Relaxed crystal structures

Ba2Pd8As (Amm2), relaxed in r2SCAN:
{"group": "Amm2", "cell": {"a": 4.392, "b": 18.387, "c": 5.429}, "sites": [["Ba", "4d", 0, 0.1209, 0], ["Pd", "2a", 0, 0, 0.4927], ["Pd", "2b", 0.5, 0, 0.1532], ["Pd", "4d", 0, 0.2081, 0.5022], ["Pd", "4e", 0.5, 0.1162, 0.4936], ["Pd", "4e", 0.5, 0.2507, 0.253], ["As", "2b", 0.5, 0, 0.6995]]}

Pd8Sn2As (P4/mmm), relaxed in r2SCAN:
{"group": "P4/mmm", "cell": {"a": 4.021, "c": 10.98}, "sites": [["Pd", "2e", 0, 0.5, 0.5], ["Pd", "2g", 0, 0, 0.3192], ["Pd", "4i", 0, 0.5, 0.1364], ["Sn", "2h", 0.5, 0.5, 0.3196], ["As", "1a", 0, 0, 0]]}

Pd8Sn2As (P4/mmm), relaxed in LDA:
{"group": "P4/mmm", "cell": {"a": 3.952, "c": 10.837}, "sites": [["Pd", "2e", 0, 0.5, 0.5], ["Pd", "2g", 0, 0, 0.3192], ["Pd", "4i", 0, 0.5, 0.1363], ["Sn", "2h", 0.5, 0.5, 0.3196], ["As", "1a", 0, 0, 0]]}

Mg3Pd7As4 (C2/m), relaxed in r2SCAN:
{"group": "C2/m", "cell": {"a": 14.281, "b": 4.2, "c": 8.513, "beta": 114.3}, "sites": [["Mg", "2a", 0, 0, 0], ["Mg", "4i", 0.3616, 0, 0.3771], ["Pd", "2c", 0, 0, 0.5], ["Pd", "4i", 0.1424, 0, 0.8538], ["Pd", "4i", 0.2693, 0, 0.6405], ["Pd", "4i", 0.4934, 0, 0.7618], ["As", "4i", 0.1168, 0, 0.3539], ["As", "4i", 0.3335, 0, 0.9661]]}

BaPd2PbAs (I4/mmm), relaxed in r2SCAN:
{"group": "I4/mmm", "cell": {"a": 4.531, "c": 22.756}, "sites": [["Ba", "4e", 0, 0, 0.1124], ["Pd", "4c", 0, 0.5, 0], ["Pd", "4e", 0, 0, 0.3267], ["Pb", "4d", 0, 0.5, 0.25], ["As", "4e", 0, 0, 0.4387]]}

BaPd2PbAs (P4/nmm), relaxed in r2SCAN:
{"group": "P4/nmm", "origin": 2, "cell": {"a": 4.62, "c": 10.915}, "sites": [["Ba", "2c", 0.25, 0.25, 0.7286], ["Pb", "2a", 0.75, 0.25, 0], ["Pd", "2b", 0.75, 0.25, 0.5], ["Pd", "2c", 0.25, 0.25, 0.1566], ["As", "2c", 0.25, 0.25, 0.3873]]}

Pd8Ge2As (R-3c), relaxed in r2SCAN:
{"group": "R-3c", "cell": {"a": 7.329, "c": 42.619}, "sites": [["Ge", "6b", 0, 0, 0], ["Ge", "18e", 0.3187, 0, 0.25], ["As", "12c", 0, 0, 0.1582], ["Pd", "12c", 0, 0, 0.0587], ["Pd", "12c", 0, 0, 0.2194], ["Pd", "36f", 0.3423, 0.2988, 0.0172], ["Pd", "36f", 0.5712, 0.6676, 0.0533]]}
